Relaxed crystal structures

TlPSeS2 (Immm), relaxed in r2SCAN+rVV10:
{"group": "Immm", "cell": {"a": 6.935, "b": 7.837, "c": 9.277}, "sites": [["Tl", "4g", 0, 0.2619, 0], ["P", "4i", 0, 0, 0.331], ["Se", "4h", 0, 0.2147, 0.5], ["S", "8m", 0.2427, 0, 0.2183]]}

AgBiP2S6 (P21), relaxed in r2SCAN+rVV10:
{"group": "P2_1", "cell": {"a": 9.617, "b": 7.039, "c": 6.427, "beta": 94.42}, "sites": [["Bi", "2a", 0.9626, 0.369, 0.6936], ["Ag", "2a", 0.5155, 0.5631, 0.7958], ["P", "2a", 0.8094, 0.3764, 0.1633], ["P", "2a", 0.6743, 0.6004, 0.2974], ["S", "2a", 0.0032, 0.4879, 0.1303], ["S", "2a", 0.5093, 0.4728, 0.4001], ["S", "2a", 0.7232, 0.279, 0.8869], ["S", "2a", 0.8117, 0.6974, 0.5392], ["S", "2a", 0.8119, 0.1656, 0.3848], ["S", "2a", 0.6493, 0.7914, 0.0637]]}

AgBi2O2(PO4) (P21), relaxed in r2SCAN+rVV10:
{"group": "P2_1", "cell": {"a": 6.871, "b": 5.568, "c": 8.489, "beta": 119.41}, "sites": [["Bi", "2a", 0.1986, 0.25, 0.0702], ["Bi", "2a", 0.1913, 0.7591, 0.4016], ["Ag", "2a", 0.2456, 0.7644, 0.8254], ["P", "2a", 0.3702, 0.2807, 0.6971], ["O", "2a", 0.0207, -0.003, 0.1667], ["O", "2a", 0.0395, 0.5147, 0.1661], ["O", "2a", 0.1214, 0.3387, 0.5635], ["O", "2a", 0.415, 0.0093, 0.6948], ["O", "2a", 0.5083, 0.4224, 0.6277], ["O", "2a", 0.4326, 0.3652, 0.8883]]}

AgBi2O2(PO4) (Pna21), relaxed in r2SCAN+rVV10:
{"group": "Pna2_1", "cell": {"a": 11.773, "b": 8.599, "c": 5.653}, "sites": [["Bi", "4a", 0.0976, 0.9907, 0.25], ["Bi", "4a", 0.0958, 0.3261, 0.7521], ["Ag", "4a", 0.123, 0.7196, 0.7509], ["P", "4a", 0.1858, 0.5431, 0.2821], ["O", "4a", 0.02, 0.1595, 0.9987], ["O", "4a", 0.013, 0.1518, 0.5204], ["O", "4a", 0.0605, 0.5218, 0.3618], ["O", "4a", 0.1964, 0.5261, 0.0119], ["O", "4a", 0.2563, 0.4192, 0.4124], ["O", "4a", 0.2251, 0.7083, 0.3572]]}

AgMg3Pd(PO4)3 (C2/c), relaxed in r2SCAN+rVV10:
{"group": "C2/c", "cell": {"a": 11.769, "b": 12.635, "c": 6.436, "beta": 113.87}, "sites": [["Ag", "4e", 0, 0.9911, 0.25], ["Pd", "4e", 0, 0.5055, 0.25], ["Mg", "4e", 0, 0.2562, 0.25], ["Mg", "8f", 0.2853, 0.6574, 0.3737], ["P", "4e", 0, 0.7163, 0.25], ["P", "8f", 0.2346, 0.8859, 0.1285], ["O", "8f", 0.4639, 0.7166, 0.5355], ["O", "8f", 0.1026, 0.6346, 0.2633], ["O", "8f", 0.3382, 0.6646, 0.107], ["O", "8f", 0.1236, 0.385, 0.3208], ["O", "8f", 0.2198, 0.8186, 0.3134], ["O", "8f", 0.3157, 0.4986, 0.3777]]}

AgZn3Pd(PO4)3 (C2/c), relaxed in r2SCAN+rVV10:
{"group": "C2/c", "cell": {"a": 11.772, "b": 12.751, "c": 6.428, "beta": 113.94}, "sites": [["Ag", "4e", 0, 0.9905, 0.25], ["Pd", "4e", 0, 0.5057, 0.25], ["Zn", "4e", 0, 0.2559, 0.25], ["Zn", "8f", 0.2849, 0.6554, 0.3732], ["P", "4e", 0, 0.7156, 0.25], ["P", "8f", 0.2348, 0.8857, 0.1291], ["O", "8f", 0.4649, 0.7171, 0.5361], ["O", "8f", 0.1022, 0.6338, 0.2641], ["O", "8f", 0.3372, 0.6647, 0.1078], ["O", "8f", 0.1234, 0.3863, 0.3193], ["O", "8f", 0.2184, 0.8182, 0.3115], ["O", "8f", 0.3177, 0.4966, 0.3764]]}

AgCd3Pd(PO4)3 (C2/c), relaxed in r2SCAN+rVV10:
{"group": "C2/c", "cell": {"a": 12.226, "b": 13.47, "c": 6.765, "beta": 115.41}, "sites": [["Ag", "4e", 0, 1.0055, 0.25], ["Pd", "4e", 0, 0.5055, 0.25], ["Cd", "4e", 0, 0.2669, 0.25], ["Cd", "8f", 0.2928, 0.6481, 0.3852], ["P", "4e", 0, 0.7045, 0.25], ["P", "8f", 0.2306, 0.8855, 0.1319], ["O", "8f", 0.4679, 0.7315, 0.5481], ["O", "8f", 0.0987, 0.6262, 0.2662], ["O", "8f", 0.3403, 0.6585, 0.1005], ["O", "8f", 0.1331, 0.3972, 0.3231], ["O", "8f", 0.2224, 0.8145, 0.3011], ["O", "8f", 0.3291, 0.486, 0.3607]]}

AgMg3PdVO4(PO4)2 (C2/c), relaxed in r2SCAN+rVV10:
{"group": "C2/c", "cell": {"a": 11.719, "b": 12.631, "c": 6.534, "beta": 112.22}, "sites": [["Ag", "4e", 0, 0.9978, 0.25], ["Pd", "4e", 0, 0.5032, 0.25], ["Mg", "4e", 0, 0.2545, 0.25], ["Mg", "8f", 0.2876, 0.653, 0.3711], ["V", "4e", 0, 0.7208, 0.25], ["P", "8f", 0.2331, 0.8829, 0.1341], ["O", "8f", 0.4627, 0.7061, 0.5143], ["O", "8f", 0.1093, 0.6252, 0.2658], ["O", "8f", 0.3331, 0.6652, 0.0974], ["O", "8f", 0.1243, 0.3832, 0.3086], ["O", "8f", 0.2131, 0.8134, 0.3119], ["O", "8f", 0.3189, 0.4946, 0.3665]]}

LiAgMg2Pd(PO4)2(SO4) (C2/c), relaxed in r2SCAN+rVV10:
{"group": "C2/c", "cell": {"a": 11.844, "b": 12.629, "c": 6.4, "beta": 113.84}, "sites": [["Ag", "4e", 0, 1.0135, 0.25], ["Pd", "4e", 0, 0.5028, 0.25], ["Li", "4e", 0, 0.2615, 0.25], ["Mg", "8f", 0.2854, 0.6592, 0.3691], ["S", "4e", 0, 0.7154, 0.25], ["P", "8f", 0.2368, 0.8872, 0.1298], ["O", "8f", 0.4647, 0.7201, 0.5446], ["O", "8f", 0.0993, 0.6374, 0.2615], ["O", "8f", 0.3365, 0.6631, 0.1052], ["O", "8f", 0.1226, 0.386, 0.3184], ["O", "8f", 0.2222, 0.8197, 0.3175], ["O", "8f", 0.3126, 0.5005, 0.3742]]}

AgMg3Pd(PO4)3 (Imma), relaxed in r2SCAN+rVV10:
{"group": "Imma", "cell": {"a": 10.435, "b": 13.244, "c": 6.382}, "sites": [["Ag", "4e", 0.5, 0.25, 0.6025], ["Pd", "4a", 0, 0, 0], ["Mg", "4b", 0, 0, 0.5], ["Mg", "8g", 0.25, 0.3592, 0.25], ["P", "4e", 0.5, 0.25, 0.09], ["P", "8g", 0.25, 0.5733, 0.25], ["O", "8i", 0.3831, 0.25, 0.2417], ["O", "16j", 0.3687, 0.4953, 0.2469], ["O", "16j", 0.2347, 0.6329, 0.0541], ["O", "8h", 0.5, 0.3455, 0.9563]]}

AgMg3Pd(PO4)3 (C2/c), relaxed in r2SCAN+rVV10:
{"group": "C2/c", "cell": {"a": 11.967, "b": 12.651, "c": 6.408, "beta": 113.99}, "sites": [["Ag", "4a", 0, 0, 0], ["Pd", "4e", 0, 0.5051, 0.25], ["Mg", "4e", 0, 0.2527, 0.25], ["Mg", "8f", 0.2818, 0.6584, 0.3733], ["P", "4e", 0, 0.7167, 0.25], ["P", "8f", 0.2404, 0.8844, 0.1305], ["O", "8f", 0.4625, 0.7163, 0.534], ["O", "8f", 0.1007, 0.6351, 0.262], ["O", "8f", 0.3347, 0.664, 0.1063], ["O", "8f", 0.1205, 0.3829, 0.3186], ["O", "8f", 0.2224, 0.8177, 0.3135], ["O", "8f", 0.3025, 0.499, 0.3682]]}
